Relaxed structures: SrSbO2Cl

One point defect at a time was put into SrSbO2Cl: Sb-on-Sr antisite; Sb vacancy. The perfect cell has 30 atoms. Its lattice was held, and the atoms relaxed.

SrSbO2Cl (Cmcm), relaxed in LDA (SIESTA):
{"group": "Cmcm", "cell": {"a": 5.583, "b": 11.698, "c": 5.452}, "sites": [["Cl", "4c", 0, 0.2447, 0.25], ["O", "8e", 0.232, 0.5, 0], ["Sb", "4c", 0, 0.4189, 0.75], ["Sr", "4c", 0, 0.1216, 0.75]]}

A neutral Sb-on-Sr antisite in SrSbO2Cl (Cmcm), 30-atom cell, spin-polarized, relaxed in r2SCAN (VASP):
30
Lattice="-5.677 0 5.4547 2.8385 -6.0754 5.4547 2.8385 6.0754 5.4547" pbc="T T T"
O -1.574 0.011 2.727
Sr 0 -1.484 4.091
Sb -2.821 0.943 4.129
Cl 0 2.997 4.091
O -4.107 -0.002 5.442
O -1.558 0.008 5.459
O 1.574 0.011 5.456
Sr 2.856 -4.576 6.811
Cl 0.154 -2.876 6.825
Sb -2.839 -0.961 6.818
Sb 2.778 -0.925 6.819
Sr -0.017 1.499 6.826
Cl 2.684 3.2 6.812
O -4.119 0.008 8.178
O -1.57 -0.002 8.195
O 1.58 0.029 8.196
O 4.12 0.053 8.191
Cl -0.028 3.041 9.433
Sr -0.019 -1.516 9.518
Sb -2.856 0.943 9.508
Sb 2.839 0.998 9.546
Sr -2.819 4.56 9.573
Cl -2.811 -3.034 9.659
O -1.566 0.032 10.914
O 4.097 0.029 10.895
O 1.557 0.053 10.9
Cl 0 -3.019 12.273
Sb 2.899 -0.925 12.273
Sb 0 0.875 12.273
O 1.566 0.032 13.632

A neutral Sb-on-Sr antisite in SrSbO2Cl (Cmcm), 30-atom cell, spin-polarized, relaxed in PBEsol (VASP):
30
Lattice="-5.6359 0 5.4397 2.8179 -5.9821 5.4397 2.8179 5.9821 5.4397" pbc="T T T"
O -1.558 0.006 2.722
Sr 0 -1.457 4.08
Sb -2.802 0.953 4.125
Cl 0 2.958 4.08
O -4.096 -0.012 5.429
O -1.529 0.002 5.447
O 1.558 0.006 5.438
Sr 2.831 -4.517 6.794
Cl 0.152 -2.847 6.804
Sb -2.818 -0.986 6.8
Sb 2.777 -0.939 6.796
Sr -0.013 1.465 6.806
Cl 2.666 3.135 6.795
O -4.107 0.002 8.153
O -1.54 -0.012 8.17
O 1.56 0.019 8.168
O 4.126 0.064 8.158
Cl -0.033 2.98 9.418
Sr -0.01 -1.485 9.492
Sb -2.833 0.953 9.475
Sb 2.818 1.007 9.52
Sr -2.808 4.498 9.547
Cl -2.785 -3.002 9.621
O -1.515 0.044 10.892
O 4.076 0.019 10.871
O 1.51 0.064 10.881
Cl 0 -2.967 12.239
Sb 2.859 -0.939 12.243
Sb 0 0.947 12.239
O 1.515 0.044 13.587

A neutral Sb vacancy in SrSbO2Cl (Cmcm), 30-atom cell, spin-polarized, relaxed in r2SCAN (VASP):
29
Lattice="-5.677 0 5.4547 2.8385 -6.0754 5.4547 2.8385 6.0754 5.4547" pbc="T T T"
O -1.609 -0.101 2.652
O 1.38 0.106 2.886
Sr 0 -1.534 4.091
Sb -2.83 0.515 4.152
O -4.295 0.149 5.291
O -1.38 0.106 5.296
O 1.609 -0.101 5.53
Cl 2.821 3.033 6.703
Sr 2.908 -4.627 6.832
Sr -0.069 1.448 6.804
Cl 0.018 -3.042 6.934
Sb 2.887 -0.925 6.922
O 1.607 0.026 8.205
O 4.144 0.081 8.206
O -1.383 0.149 8.346
Cl 2.839 -3.028 9.546
Cl -2.793 -2.933 9.485
Sr 0.03 -1.454 9.529
Sb -2.847 0.515 9.485
Sb 2.839 0.986 9.546
Cl -0.045 3.142 9.606
Sr -2.868 4.622 9.563
O 4.07 0.026 10.886
O 1.533 0.081 10.886
O -1.565 -0.02 10.984
Sb 2.79 -0.925 12.169
Cl 0 -3 12.273
Sr 0 1.594 12.273
O 1.565 -0.02 13.563

A neutral Sb vacancy in SrSbO2Cl (Cmcm), 30-atom cell, spin-polarized, relaxed in PBEsol (VASP):
29
Lattice="-5.6359 0 5.4397 2.8179 -5.9821 5.4397 2.8179 5.9821 5.4397" pbc="T T T"
O -1.585 -0.105 2.645
O 1.353 0.11 2.868
Sr 0 -1.504 4.08
Sb -2.811 0.534 4.144
O -4.272 0.135 5.295
O -1.353 0.11 5.291
O 1.585 -0.105 5.515
Cl 2.777 2.974 6.685
Sr 2.875 -4.553 6.81
Sr -0.057 1.429 6.79
Cl 0.041 -3.008 6.914
Sb 2.872 -0.938 6.902
O 1.581 0.021 8.181
O 4.134 0.082 8.181
O -1.363 0.135 8.305
Cl 2.818 -2.955 9.52
Cl -2.778 -2.895 9.474
Sr 0.028 -1.437 9.502
Sb -2.825 0.534 9.455
Sb 2.818 0.992 9.52
Sr -2.846 4.545 9.537
Cl -0.039 3.087 9.565
O 4.055 0.021 10.858
O 1.502 0.082 10.858
O -1.534 -0.019 10.952
Sb 2.764 -0.938 12.137
Cl 0 -2.945 12.239
Sr 0 1.577 12.239
O 1.534 -0.019 13.527

A neutral Sb vacancy in SrSbO2Cl (Cmcm), 30-atom cell, spin-polarized, relaxed in LDA (SIESTA):
29
Lattice="-5.5832 0 5.4516 2.7916 -5.8489 5.4516 2.7916 5.8489 5.4516" pbc="T T T"
O -1.548 -0.092 2.671
O 1.329 0.093 2.838
Sr 0 -1.466 4.089
Sb -2.793 0.541 4.192
O -4.249 0.094 5.348
O -1.329 0.093 5.34
O 1.548 -0.092 5.506
Cl 2.738 2.912 6.713
Sr 2.816 -4.442 6.824
Sr -0.024 1.407 6.805
Cl 0.054 -2.937 6.916
Sb 2.854 -0.946 6.9
O 1.541 0.02 8.192
O 4.128 0.092 8.19
O -1.335 0.094 8.281
Sb -2.79 0.541 9.437
Cl 2.792 -2.889 9.54
Cl -2.75 -2.848 9.529
Sr 0.041 -1.411 9.532
Sb 2.792 1.006 9.54
Sr -2.833 4.438 9.549
Cl -0.042 3.001 9.552
O 4.042 0.02 10.888
O 1.456 0.092 10.89
O -1.482 0 10.957
Sb 2.73 -0.946 12.181
Cl 0 -2.89 12.266
Sr 0 1.577 12.266
O 1.482 0 13.575
